Relaxed point defects in TlNa7Cl8 (P4/mmm)

Each is one defect in a periodic cell, named by the atoms that it adds and removes. Nearby atoms may have rearranged, and its site needn't be the most stable one. Unless it was free, the lattice is the bulk crystal's, which may come from another functional.

One Cl vacancy (Cl31Na28Tl4, charge +1), relaxed in r2SCAN+rVV10:
63
Lattice="-11.5216 0 0 0 -11.5216 0 -5.7608 -5.7608 11.3814" pbc="T T T"
Na -8.416 -8.605 0
Na -3.106 -8.606 -0.001
Cl -8.734 -5.758 -0.001
Cl -11.522 -11.474 2.836
Cl -8.729 -8.642 2.751
Cl -2.789 -8.641 2.752
Na -11.52 -2.917 2.772
Cl -8.633 -2.881 2.804
Na -5.763 -2.885 2.846
Cl -2.886 -2.879 2.805
Na -2.875 -11.551 2.873
Na -8.649 -11.549 2.874
Na -8.625 -5.731 2.911
Na -2.894 -5.727 2.909
Cl -5.76 -11.472 3.036
Na -5.759 -8.633 2.953
Cl -11.52 -5.801 2.971
Cl -5.761 -5.803 3.071
Na -11.523 -8.61 3.157
Na -11.531 -11.538 5.614
Cl -11.521 -2.875 5.622
Na -8.652 -2.885 5.641
Cl -5.76 -2.887 5.589
Na -2.87 -2.879 5.649
Cl -8.652 -11.52 5.663
Na -5.762 -11.5 5.702
Cl -2.874 -11.521 5.665
Na -14.411 -8.644 5.729
Na -8.631 -8.636 5.739
Cl -14.407 -5.76 5.71
Cl -8.63 -5.76 5.711
Na -11.512 -5.746 5.666
Cl -11.521 -8.647 5.785
Cl -5.759 -8.631 5.753
Na -5.755 -5.778 5.764
Na -5.761 -14.367 8.217
Cl -11.521 -11.564 8.304
Cl -11.52 -5.713 8.333
Na -11.513 -14.39 8.417
Cl -5.759 -11.558 8.401
Na -14.386 -11.497 8.471
Na -8.651 -11.495 8.463
Na -11.523 -8.643 8.526
Na -14.411 -5.795 8.502
Na -8.636 -5.794 8.501
Cl -5.762 -5.713 8.539
Cl -14.492 -14.405 8.626
Cl -8.551 -14.404 8.624
Na -5.759 -8.673 8.608
Cl -14.394 -8.643 8.569
Cl -8.647 -8.641 8.569
Tl -5.762 -16.158 11.379
Cl -11.521 -14.403 11.378
Tl -5.762 -12.202 11.375
Tl -11.518 -11.499 11.379
Cl -8.543 -11.52 11.376
Cl -17.279 -9.06 11.378
Na -14.52 -8.67 11.377
Na -8.515 -8.67 11.374
Cl -11.515 -8.633 11.376
Cl -14.649 -5.79 11.378
Tl -11.53 -5.777 11.375
Cl -8.403 -5.784 11.377

One Cl vacancy (Cl31Na28Tl4, charge -1), relaxed in r2SCAN+rVV10:
63
Lattice="-11.5216 0 0 0 -11.5216 0 -5.7608 -5.7608 11.3814" pbc="T T T"
Tl -11.49 -10.866 0
Na -2.806 -8.639 0
Cl -8.695 -5.71 -0.001
Na -2.731 -2.884 0.001
Na -11.525 -2.886 2.753
Cl -8.619 -2.881 2.849
Cl -2.905 -2.881 2.848
Na -8.668 -11.535 2.867
Na -2.849 -11.534 2.871
Na -11.524 -8.645 2.851
Cl -8.596 -8.642 2.853
Na -5.761 -8.644 2.914
Cl -2.925 -8.645 2.856
Na -8.675 -5.748 2.867
Na -2.861 -5.749 2.869
Na -5.762 -2.883 2.872
Cl -11.526 -5.77 3.049
Cl -11.523 -11.522 3.052
Cl -5.761 -11.526 3.066
Cl -5.764 -5.762 3.07
Cl -11.521 -2.879 5.647
Na -14.392 -14.395 5.681
Na -8.645 -14.396 5.686
Cl -5.761 -14.403 5.697
Na -11.516 -11.517 5.669
Cl -8.64 -11.519 5.687
Na -5.764 -11.523 5.705
Cl -2.879 -11.52 5.688
Cl -11.52 -8.638 5.674
Na -8.634 -8.64 5.689
Cl -5.761 -8.642 5.726
Na -2.889 -8.644 5.695
Na -11.513 -5.752 5.668
Cl -8.641 -5.76 5.687
Na -5.766 -5.768 5.71
Cl -2.88 -5.76 5.689
Cl -11.52 -11.516 8.307
Cl -5.76 -11.522 8.322
Cl -11.519 -5.76 8.307
Cl -5.758 -5.753 8.328
Cl -14.358 -14.399 8.52
Na -11.524 -14.401 8.461
Cl -8.686 -14.401 8.521
Na -5.759 -14.4 8.527
Na -14.432 -11.504 8.508
Na -8.615 -11.501 8.506
Cl -14.376 -8.64 8.526
Na -11.518 -8.635 8.486
Cl -8.662 -8.64 8.526
Na -14.424 -5.777 8.511
Na -8.608 -5.778 8.508
Na -5.756 -8.638 8.622
Tl -11.5 -17.279 11.378
Na -14.472 -14.396 11.375
Cl -11.521 -14.411 11.377
Tl -5.781 -12.178 11.375
Tl -11.548 -11.525 11.38
Cl -8.633 -11.473 11.379
Na -14.552 -8.632 11.375
Cl -11.523 -8.63 11.372
Cl -5.761 -8.641 11.378
Cl -14.4 -5.805 11.375
Cl -8.578 -5.813 11.375

One Cl vacancy (Cl31Na28Tl4, charge -2, atomic moments summing to 0.3 μB), loosely relaxed in r2SCAN+rVV10:
63
Lattice="-11.5216 0 0 0 -11.5216 0 -5.7608 -5.7608 11.3814" pbc="T T T"
Tl -11.492 -10.004 0
Na -8.552 -8.622 0.049
Cl -2.793 -5.638 0.011
Na -2.708 -2.885 0
Cl -2.751 -0.123 0.011
Na -11.529 -2.876 2.742
Na -8.764 -11.501 2.815
Na -2.773 -11.519 2.833
Na -8.771 -5.775 2.818
Na -2.783 -5.765 2.835
Cl -8.601 -2.881 2.834
Cl -2.929 -2.878 2.84
Cl -2.993 -8.643 2.919
Na -5.76 -2.88 2.864
Cl -5.757 -11.537 3.039
Na -11.482 -8.635 2.978
Cl -8.465 -8.633 2.959
Na -5.729 -8.635 2.959
Cl -5.753 -5.741 3.035
Cl -11.526 -11.678 3.091
Cl -11.535 -5.6 3.095
Na -8.695 -2.886 5.634
Na -2.861 -2.877 5.649
Na -11.52 -11.549 5.702
Cl -8.641 -11.521 5.686
Na -5.758 -11.499 5.674
Cl -2.879 -11.521 5.686
Na -14.415 -8.645 5.723
Cl -11.51 -8.64 5.716
Na -8.587 -8.636 5.739
Cl -5.741 -8.648 5.714
Cl -8.641 -5.761 5.687
Na -5.754 -5.799 5.671
Cl -2.88 -5.761 5.687
Na -11.527 -5.725 5.708
Cl -11.538 -2.876 5.66
Cl -5.77 -2.883 5.658
Cl -11.523 -11.505 8.334
Cl -5.755 -11.363 8.285
Cl -5.748 -5.921 8.281
Cl -11.53 -5.78 8.339
Na -11.544 -14.406 8.418
Cl -8.812 -14.41 8.415
Na -5.801 -14.405 8.397
Cl -14.282 -14.399 8.455
Na -14.506 -11.521 8.538
Cl -14.352 -8.642 8.53
Na -11.52 -8.64 8.514
Cl -8.682 -8.64 8.542
Na -14.502 -5.759 8.542
Na -8.517 -11.543 8.559
Na -5.751 -8.641 8.632
Na -8.511 -5.746 8.557
Na -8.728 -14.413 11.329
Cl -11.518 -14.396 11.379
Tl -5.779 -13.044 11.376
Tl -11.549 -11.481 11.376
Cl -14.535 -11.394 11.362
Na -14.575 -8.63 11.374
Cl -11.525 -8.64 11.379
Cl -5.763 -8.639 11.377
Cl -14.491 -5.88 11.362
Tl -11.508 -5.795 11.376

One Na vacancy (Cl32Na27Tl4, charge -1), loosely relaxed in r2SCAN+rVV10:
63
Lattice="-11.5216 0 0 0 -11.5216 0 -5.7608 -5.7608 11.3814" pbc="T T T"
Na -2.882 -8.638 -0.001
Cl -8.643 -5.532 0.001
Na -8.643 -2.878 0
Na -8.644 -11.471 2.848
Na -11.472 -8.644 2.847
Na -5.811 -8.643 2.847
Cl -2.883 -2.88 2.834
Na -2.883 -11.51 2.871
Cl -2.881 -8.644 2.858
Na -8.641 -5.812 2.851
Na -2.886 -5.777 2.87
Na -11.512 -2.878 2.868
Cl -8.645 -2.88 2.859
Na -5.779 -2.883 2.873
Cl -5.757 -11.53 3.05
Cl -8.643 -8.642 2.958
Cl -11.531 -11.53 3.053
Cl -11.532 -5.755 3.052
Cl -5.758 -5.756 3.054
Na -8.642 -14.4 5.69
Na -11.523 -11.521 5.681
Cl -8.643 -11.533 5.694
Na -5.761 -11.521 5.68
Cl -2.881 -11.511 5.676
Cl -11.535 -8.641 5.693
Na -8.65 -8.648 5.712
Cl -5.754 -8.641 5.693
Na -2.88 -8.64 5.69
Na -11.522 -5.76 5.681
Cl -8.643 -5.752 5.694
Na -5.763 -5.761 5.683
Cl -2.882 -5.77 5.677
Cl -11.512 -2.879 5.676
Cl -5.771 -2.88 5.678
Na -2.876 -2.875 5.665
Cl -11.517 -11.516 8.314
Cl -5.769 -11.514 8.315
Cl -11.517 -5.768 8.317
Cl -5.769 -5.768 8.316
Cl -14.405 -14.404 8.417
Na -11.575 -14.405 8.523
Cl -8.646 -14.402 8.516
Na -5.714 -14.404 8.522
Na -14.405 -11.575 8.522
Na -8.644 -11.537 8.499
Cl -14.403 -8.646 8.517
Na -11.538 -8.643 8.497
Cl -8.643 -8.64 8.541
Na -5.746 -8.638 8.496
Na -14.405 -5.714 8.523
Na -8.642 -5.744 8.497
Tl -17.215 -17.215 11.379
Tl -11.581 -17.224 11.375
Cl -11.295 -14.426 11.379
Cl -5.995 -14.39 11.371
Tl -17.24 -11.567 11.374
Tl -11.572 -11.579 11.379
Cl -8.647 -11.452 11.377
Cl -11.455 -8.619 11.378
Na -8.641 -8.639 11.379
Cl -5.83 -8.631 11.374
Cl -14.406 -5.993 11.374
Cl -8.633 -5.828 11.375

One Tl vacancy (Cl32Na28Tl3, charge -1), relaxed in r2SCAN+rVV10:
63
Lattice="-11.5216 0 0 0 -11.5216 0 -5.7608 -5.7608 11.3814" pbc="T T T"
Na -2.772 -8.743 -0.001
Na -2.774 -2.778 0.002
Na -8.733 -11.515 2.788
Na -2.783 -11.519 2.783
Na -11.513 -8.732 2.79
Cl -8.62 -8.622 2.834
Cl -2.898 -8.625 2.838
Cl -8.624 -2.9 2.838
Cl -2.9 -2.901 2.837
Na -11.518 -2.785 2.783
Na -5.765 -8.653 2.901
Na -8.653 -5.766 2.9
Na -2.87 -5.765 2.898
Na -5.764 -2.871 2.899
Cl -11.52 -11.521 2.969
Cl -5.763 -11.523 3.046
Cl -11.522 -5.765 3.049
Cl -5.762 -5.763 3.084
Na -11.527 -11.528 5.619
Cl -5.761 -14.402 5.715
Cl -8.641 -11.521 5.661
Na -5.76 -11.522 5.684
Cl -2.882 -11.522 5.659
Cl -11.519 -8.642 5.661
Na -8.64 -8.641 5.69
Cl -5.762 -8.643 5.714
Na -2.879 -8.641 5.69
Cl -14.4 -5.762 5.713
Na -11.52 -5.76 5.684
Cl -8.641 -5.763 5.714
Na -14.4 -2.879 5.689
Cl -11.52 -2.883 5.659
Na -8.639 -2.879 5.689
Na -5.759 -5.76 5.755
Cl -11.522 -11.523 8.291
Cl -5.761 -11.52 8.325
Cl -11.519 -5.762 8.325
Cl -5.761 -5.765 8.406
Cl -14.383 -14.384 8.539
Na -11.52 -14.414 8.472
Cl -8.659 -14.386 8.54
Na -14.414 -11.521 8.472
Na -8.631 -11.52 8.474
Cl -14.385 -8.661 8.539
Cl -8.662 -8.664 8.543
Na -11.519 -8.632 8.473
Na -5.765 -14.502 8.588
Na -5.768 -8.552 8.585
Na -14.494 -5.767 8.583
Na -8.549 -5.771 8.584
Cl -17.279 -14.58 11.379
Na -14.502 -14.503 11.376
Cl -11.517 -14.417 11.377
Cl -14.399 -11.52 11.377
Tl -11.52 -11.52 11.378
Cl -8.643 -11.529 11.378
Tl -5.765 -11.523 11.378
Cl -11.529 -8.628 11.377
Na -14.503 -8.535 11.379
Cl -5.759 -8.466 11.377
Cl -14.57 -5.759 11.376
Tl -11.515 -5.762 11.378
Cl -8.464 -5.762 11.376

One interstitial Cl atom (Cl33Na28Tl4, charge -1), relaxed in r2SCAN+rVV10:
65
Lattice="-11.5216 0 0 0 -11.5216 0 -5.7608 -5.7608 11.3814" pbc="T T T"
Cl -2.921 -5.786 0.015
Cl -5.784 -2.931 0.015
Na -2.944 -2.948 0.009
Tl -5.744 -11.477 0.154
Tl -5.955 -5.969 0.214
Tl -11.473 -5.764 0.158
Tl -11.457 -11.456 0.426
Cl -7.825 -7.819 1.83
Cl -2.969 -8.668 2.783
Cl -8.667 -2.969 2.779
Cl -2.967 -2.969 2.799
Na -3.052 -11.614 2.916
Na -2.905 -5.758 2.912
Na -11.616 -3.046 2.919
Na -5.753 -2.911 2.912
Na -8.525 -11.815 3.006
Na -5.688 -8.634 3.032
Na -11.815 -8.536 3.034
Na -8.633 -5.686 3.038
Cl -5.813 -11.548 3.192
Cl -11.547 -5.816 3.196
Cl -11.972 -11.964 3.261
Cl -5.615 -5.619 3.253
Cl -9.589 -9.598 3.655
Na -11.181 -11.18 5.621
Na -2.845 -2.846 5.609
Cl -3.038 -11.484 5.666
Na -3.014 -8.625 5.732
Cl -2.905 -5.742 5.709
Cl -11.481 -3.038 5.666
Na -8.622 -3.017 5.732
Cl -5.74 -2.908 5.709
Na -5.791 -11.566 5.829
Cl -5.826 -8.628 5.768
Na -11.564 -5.793 5.83
Cl -8.627 -5.829 5.77
Cl -8.517 -11.832 5.907
Na -8.621 -8.623 5.867
Cl -11.828 -8.518 5.911
Na -5.74 -5.741 5.854
Na -11.464 -14.374 8.3
Na -14.367 -11.464 8.296
Cl -11.511 -11.515 8.302
Cl -14.399 -14.401 8.374
Na -5.763 -14.409 8.443
Na -14.407 -5.763 8.442
Cl -8.542 -14.501 8.497
Cl -5.807 -11.507 8.465
Cl -14.499 -8.543 8.497
Cl -11.504 -5.811 8.465
Cl -5.772 -5.777 8.518
Na -8.682 -11.619 8.611
Na -11.618 -8.684 8.611
Cl -8.684 -8.686 8.6
Na -5.787 -8.64 8.571
Na -8.632 -5.79 8.571
Cl -11.187 -14.473 10.892
Cl -14.467 -11.187 10.884
Na -14.502 -14.503 11.024
Cl -5.784 -14.388 11.194
Cl -14.368 -5.785 11.196
Na -8.552 -14.437 11.281
Na -14.436 -8.556 11.279
Cl -5.85 -8.589 11.363
Cl -8.585 -5.851 11.363

One interstitial Na atom (Cl32Na29Tl4, charge +1), loosely relaxed in r2SCAN+rVV10:
65
Lattice="-11.5216 0 0 0 -11.5216 0 -5.7608 -5.7608 11.3814" pbc="T T T"
Tl -11.471 -11.476 0.033
Cl -2.824 -11.502 0.027
Cl -11.499 -2.826 0.027
Cl -2.858 -5.768 0.052
Cl -5.765 -2.854 0.053
Na -2.871 -2.871 0.052
Na -8.318 -11.815 2.622
Na -11.815 -8.326 2.637
Cl -8.609 -8.617 2.767
Cl -2.946 -8.635 2.806
Cl -8.632 -2.946 2.804
Cl -2.875 -2.879 2.847
Na -2.914 -11.537 2.885
Na -5.744 -8.627 2.877
Na -8.626 -5.746 2.876
Na -2.939 -5.723 2.902
Na -11.531 -2.919 2.884
Na -5.72 -2.941 2.903
Cl -5.693 -11.528 3.028
Cl -11.525 -5.697 3.03
Cl -11.599 -11.602 3.118
Cl -5.779 -5.781 3.065
Na -10.016 -10.035 4.347
Cl -8.549 -11.598 5.677
Na -5.746 -11.544 5.672
Cl -2.974 -11.54 5.7
Cl -11.587 -8.557 5.672
Cl -5.684 -8.63 5.701
Na -2.893 -8.642 5.697
Cl -2.879 -5.776 5.679
Na -11.538 -5.748 5.672
Cl -8.627 -5.685 5.699
Na -5.702 -5.706 5.714
Cl -11.538 -2.975 5.699
Na -8.636 -2.896 5.696
Cl -5.771 -2.885 5.678
Na -2.94 -2.942 5.698
Na -11.869 -11.869 5.785
Na -8.296 -8.296 6.006
Cl -11.501 -11.502 8.321
Cl -5.786 -11.503 8.309
Cl -11.5 -5.79 8.308
Cl -5.774 -5.777 8.372
Cl -14.405 -14.408 8.53
Na -11.53 -14.435 8.509
Na -5.774 -14.397 8.452
Na -14.432 -11.536 8.509
Na -8.647 -11.522 8.52
Na -11.522 -8.646 8.521
Na -5.698 -8.636 8.542
Na -14.393 -5.775 8.454
Na -8.634 -5.701 8.541
Cl -8.663 -14.384 8.555
Cl -14.38 -8.668 8.552
Cl -8.628 -8.629 8.639
Na -14.416 -14.418 11.312
Na -8.7 -14.389 11.346
Cl -5.802 -14.363 11.306
Tl -5.758 -11.463 11.323
Na -14.386 -8.707 11.342
Cl -14.359 -5.805 11.297
Tl -11.458 -5.758 11.319
Cl -11.565 -14.424 11.379
Cl -14.421 -11.57 11.379
Tl -11.521 -11.519 11.363

One interstitial Tl atom (Cl32Na28Tl5, charge +1), loosely relaxed in r2SCAN+rVV10:
65
Lattice="-11.5216 0 0 0 -11.5216 0 -5.7608 -5.7608 11.3814" pbc="T T T"
Na -8.668 -2.948 0.047
Na -2.884 -2.88 0.015
Cl -0.371 -9.103 0.058
Na -2.952 -8.672 0.051
Tl -0.465 -0.466 0.055
Cl -9.092 -0.362 0.084
Tl -8.963 -8.953 0.271
Cl -8.221 -5.514 0.327
Tl -5.274 -5.268 0.342
Cl -5.508 -8.231 0.372
Cl -2.947 -2.946 2.737
Na -3.014 -11.527 2.816
Na -11.52 -3.013 2.805
Cl -2.918 -8.671 2.919
Na -2.814 -5.844 2.938
Cl -8.665 -2.928 2.911
Na -5.841 -2.808 2.939
Na -8.758 -11.657 3.049
Cl -11.578 -11.578 3.044
Cl -5.891 -11.5 3.002
Na -11.654 -8.767 3.049
Cl -11.5 -5.895 3.005
Na -5.775 -8.623 3.092
Na -8.615 -5.778 3.074
Cl -8.738 -8.739 3.166
Cl -5.764 -5.762 3.167
Cl -2.945 -11.564 5.545
Cl -11.562 -2.948 5.529
Na -2.924 -2.927 5.556
Na -11.578 -11.581 5.7
Na -5.857 -11.563 5.671
Na -2.932 -8.643 5.7
Na -11.562 -5.863 5.67
Cl -2.898 -5.784 5.716
Na -8.636 -2.937 5.692
Cl -5.779 -2.899 5.717
Cl -8.715 -11.595 5.803
Cl -11.59 -8.722 5.804
Cl -5.806 -8.689 5.816
Cl -8.685 -5.809 5.808
Na -5.782 -5.785 5.795
Na -8.7 -8.701 5.889
Na -11.357 -14.641 8.111
Na -14.621 -11.37 8.144
Cl -5.804 -11.601 8.332
Cl -11.596 -5.812 8.332
Cl -14.335 -14.352 8.373
Cl -11.562 -11.577 8.406
Cl -5.778 -5.783 8.439
Na -5.859 -14.483 8.478
Na -14.485 -5.858 8.478
Cl -8.693 -14.463 8.559
Na -8.619 -11.598 8.565
Cl -14.455 -8.69 8.562
Na -5.803 -8.717 8.564
Na -11.593 -8.623 8.567
Na -8.713 -5.812 8.559
Cl -8.692 -8.695 8.673
Na -12.913 -12.954 10.092
Tl -11.948 -16.871 11.332
Tl -16.88 -11.951 11.342
Cl -9.122 -17.212 11.378
Cl -8.237 -11.667 11.378
Cl -17.21 -9.114 11.374
Cl -11.667 -8.216 11.379

Cl in place of one Na atom (Cl33Na27Tl4, charge -2), loosely relaxed in r2SCAN+rVV10:
64
Lattice="-11.5216 0 0 0 -11.5216 0 -5.7608 -5.7608 11.3814" pbc="T T T"
Tl -5.793 -11.424 0.09
Tl -5.761 -5.823 0.076
Cl -8.605 -5.6 0.064
Cl -8.588 -0.444 0.171
Cl -1.179 -8.944 1.136
Na -2.694 -11.072 2.712
Na -11.444 -2.916 2.733
Cl -2.846 -2.943 2.664
Na -2.83 -5.833 2.83
Cl -8.567 -2.925 2.841
Na -5.729 -2.849 2.788
Na -8.604 -11.541 2.905
Na -8.644 -5.772 2.871
Cl -11.402 -11.597 3.101
Cl -5.777 -11.508 3.1
Cl -8.64 -8.646 3.055
Na -6.006 -8.622 3.101
Cl -11.471 -5.778 3.059
Cl -5.846 -5.695 3.088
Na -11.28 -8.63 3.213
Cl -3.441 -8.456 3.243
Na -2.796 -2.828 5.306
Cl -2.817 -11.404 5.542
Cl -11.328 -2.89 5.505
Na -8.533 -2.884 5.595
Cl -5.695 -2.858 5.551
Na -11.518 -11.547 5.72
Cl -8.588 -11.529 5.707
Na -5.656 -11.476 5.714
Cl -8.624 -5.756 5.706
Na -5.66 -5.778 5.686
Cl -14.356 -5.686 5.655
Na -11.532 -5.72 5.714
Cl -11.524 -8.615 5.831
Na -8.644 -8.641 5.806
Na -14.455 -8.554 5.858
Cl -5.854 -8.637 5.881
Cl -14.025 -14.166 7.842
Na -11.386 -14.347 8.233
Na -5.537 -14.387 8.252
Cl -5.689 -11.537 8.339
Cl -5.719 -5.77 8.295
Cl -8.49 -14.392 8.408
Cl -11.38 -11.455 8.356
Cl -11.492 -5.725 8.362
Na -8.537 -11.48 8.455
Na -8.581 -5.774 8.453
Na -14.324 -11.585 8.556
Cl -14.364 -8.758 8.581
Na -11.536 -8.597 8.572
Cl -8.62 -8.64 8.554
Na -5.692 -8.643 8.62
Na -14.405 -5.094 8.956
Cl -15.705 -14.706 10.51
Cl -11.589 -14.372 10.909
Na -8.979 -14.313 11.068
Cl -8.662 -5.936 11.205
Cl -8.562 -11.486 11.255
Na -8.549 -8.699 11.317
Cl -11.42 -8.632 11.338
Tl -17.197 -17.106 11.374
Tl -17.135 -12.211 11.375
Cl -5.762 -8.873 11.362
Na -14.472 -8.77 11.366

Cl in place of one Na atom (Cl33Na27Tl4, charge -4), relaxed in r2SCAN+rVV10:
64
Lattice="-11.5216 0 0 0 -11.5216 0 -5.7608 -5.7608 11.3814" pbc="T T T"
Tl -11.335 -10.982 0.025
Tl -11.376 -6.087 0.005
Cl -11.503 -2.79 0.029
Na -8.447 -2.823 0.028
Cl -1.288 -8.522 0.922
Cl -7.194 -8.678 1.285
Na -8.31 -11.033 2.39
Na -8.35 -6.404 2.37
Na -2.895 -11.431 2.743
Na -2.864 -5.931 2.683
Na -11.375 -2.867 2.739
Na -5.72 -2.894 2.671
Cl -2.816 -2.884 2.728
Cl -8.544 -2.724 2.781
Cl -11.668 -11.586 3.066
Cl -5.645 -11.532 3.106
Cl -5.662 -5.785 3.084
Cl -11.605 -5.68 3.065
Na -11.914 -8.658 3.315
Na -5.72 -8.652 3.346
Cl -9.337 -8.7 3.508
Cl -3.151 -8.695 3.457
Na -14.228 -2.907 5.349
Cl -11.273 -2.886 5.527
Na -8.469 -2.873 5.466
Cl -5.597 -2.895 5.492
Cl -14.354 -5.789 5.648
Na -11.426 -5.779 5.645
Cl -14.363 -11.558 5.719
Na -5.703 -11.557 5.701
Na -11.415 -11.515 5.66
Cl -8.554 -11.525 5.736
Cl -8.552 -5.765 5.692
Na -5.695 -5.744 5.686
Na -14.46 -8.679 6.023
Cl -11.687 -8.647 5.991
Na -8.699 -8.64 5.977
Cl -5.862 -8.639 5.972
Cl -13.989 -14.471 7.89
Cl -8.158 -14.417 8.166
Na -5.383 -14.406 8.215
Cl -11.416 -5.897 8.246
Na -11.344 -14.433 8.286
Cl -5.675 -11.491 8.308
Cl -11.45 -11.423 8.26
Cl -5.656 -5.771 8.316
Na -8.565 -11.534 8.496
Na -8.56 -5.767 8.476
Na -14.276 -5.643 8.476
Na -14.318 -11.772 8.593
Cl -14.416 -8.633 8.615
Cl -8.578 -8.636 8.598
Na -11.553 -8.664 8.73
Na -5.69 -8.626 8.719
Cl -15.737 -14.268 10.53
Na -8.933 -14.462 10.686
Tl -11.412 -12.506 11.142
Cl -14.285 -6.022 11.14
Tl -11.406 -16.358 11.154
Cl -8.628 -11.272 11.238
Cl -14.269 -11.148 11.248
Cl -8.551 -5.932 11.246
Cl -11.404 -8.626 11.38
Na -8.636 -8.608 11.366

Cl in place of one Tl atom (Cl33Na28Tl3, charge -2), loosely relaxed in r2SCAN+rVV10:
64
Lattice="-11.5216 0 0 0 -11.5216 0 -5.7608 -5.7608 11.3814" pbc="T T T"
Cl -3.633 -10.75 0.011
Cl -2.733 -5.636 0.003
Cl -10.76 -3.639 0.016
Na -2.997 -2.997 0.004
Cl -5.636 -2.723 0.003
Cl -1.205 -1.206 0.007
Na -2.478 -11.534 2.247
Na -11.535 -2.528 2.283
Na -8.709 -11.524 2.841
Na -11.525 -8.705 2.845
Cl -8.666 -8.661 2.833
Na -5.749 -8.67 2.842
Na -8.675 -5.748 2.841
Cl -2.865 -8.511 2.851
Na -2.814 -5.699 2.942
Cl -8.515 -2.867 2.852
Cl -2.893 -2.888 2.859
Na -5.707 -2.8 2.943
Cl -5.841 -11.505 3.026
Cl -11.514 -5.823 3.022
Cl -5.732 -5.731 3.03
Cl -11.44 -11.451 3.105
Cl -5.745 -8.623 5.645
Cl -8.625 -5.744 5.639
Na -14.361 -14.36 5.7
Cl -11.505 -14.382 5.726
Cl -5.736 -14.383 5.694
Cl -14.384 -11.505 5.734
Na -11.533 -11.532 5.703
Cl -8.625 -11.495 5.688
Na -5.71 -11.468 5.688
Cl -11.497 -8.623 5.687
Na -8.599 -8.597 5.699
Na -2.883 -8.641 5.694
Na -5.778 -5.775 5.664
Cl -14.388 -5.733 5.692
Na -11.471 -5.71 5.688
Na -8.642 -2.884 5.693
Cl -11.492 -11.493 8.341
Cl -5.682 -5.688 8.27
Cl -5.748 -11.583 8.353
Na -8.564 -11.473 8.438
Na -11.477 -8.553 8.44
Cl -11.598 -5.741 8.352
Na -5.763 -14.462 8.529
Cl -14.427 -14.421 8.548
Na -11.51 -14.434 8.532
Cl -8.626 -14.28 8.53
Na -14.438 -11.51 8.534
Cl -8.652 -8.651 8.533
Cl -14.284 -8.629 8.532
Na -14.467 -5.762 8.534
Na -5.762 -8.264 9.14
Na -8.232 -5.766 9.159
Tl -12.098 -17.158 11.378
Cl -5.95 -15.069 11.377
Na -14.669 -14.668 11.38
Cl -11.832 -14.263 11.378
Na -8.526 -14.117 11.374
Tl -17.179 -12.073 11.379
Cl -14.306 -11.841 11.377
Tl -11.476 -11.444 11.375
Na -14.124 -8.517 11.377
Cl -15.087 -5.943 11.376

Na in place of one Cl atom (Cl31Na29Tl4, charge +2), loosely relaxed in r2SCAN+rVV10:
64
Lattice="-11.5216 0 0 0 -11.5216 0 -5.7608 -5.7608 11.3814" pbc="T T T"
Cl -8.697 -11.536 0.036
Tl -5.719 -11.501 0.037
Cl -11.472 -2.161 0.031
Cl -2.749 -11.507 0.053
Cl -9.258 -6.379 0.082
Cl -3.21 -5.831 0.054
Na -8.323 -8.881 0.201
Na -3.094 -8.621 0.175
Tl -0.371 -5.024 0.242
Cl -8.675 -2.993 2.692
Na -5.737 -2.939 2.699
Cl -2.795 -2.936 2.727
Na -2.871 -11.556 2.923
Cl -8.642 -8.735 2.926
Cl -2.797 -8.675 2.869
Na -2.971 -5.805 2.939
Na -11.499 -2.701 2.917
Na -8.599 -11.579 2.966
Cl -11.486 -11.434 2.98
Na -5.722 -8.713 2.97
Na -8.694 -5.875 2.966
Cl -5.797 -5.887 2.987
Cl -5.746 -11.531 3.05
Cl -11.558 -5.836 3.06
Na -11.492 -8.631 3.189
Cl -5.75 -2.904 5.345
Na -8.62 -2.916 5.469
Na -2.847 -2.916 5.514
Na -5.774 -5.984 5.633
Cl -14.377 -11.605 5.698
Na -5.756 -11.579 5.72
Na -11.487 -11.535 5.703
Na -14.383 -8.696 5.749
Cl -5.729 -8.736 5.722
Na -11.521 -5.767 5.719
Cl -2.917 -5.762 5.737
Cl -11.497 -2.894 5.681
Cl -8.626 -11.64 5.758
Cl -11.496 -8.66 5.835
Na -8.601 -8.725 5.785
Cl -8.602 -5.736 5.765
Na -5.653 -15.024 7.761
Na -11.729 -14.424 8.43
Cl -11.519 -11.649 8.368
Na -14.391 -11.527 8.442
Cl -5.718 -11.408 8.433
Cl -5.715 -5.994 8.393
Cl -11.492 -5.695 8.367
Na -11.468 -8.693 8.535
Na -5.733 -8.677 8.502
Na -14.359 -5.894 8.509
Na -8.596 -5.849 8.546
Na -8.651 -11.567 8.559
Cl -14.35 -8.73 8.631
Cl -8.609 -8.698 8.623
Cl -14.692 -14.483 8.684
Cl -7.849 -14.358 9.05
Na -5.389 -13.407 10.073
Cl -11.475 -14.32 11.235
Cl -11.484 -8.614 11.319
Tl -17.265 -16.463 11.366
Tl -12.001 -11.456 11.371
Na -14.418 -8.472 11.359
Na -8.721 -8.533 11.366
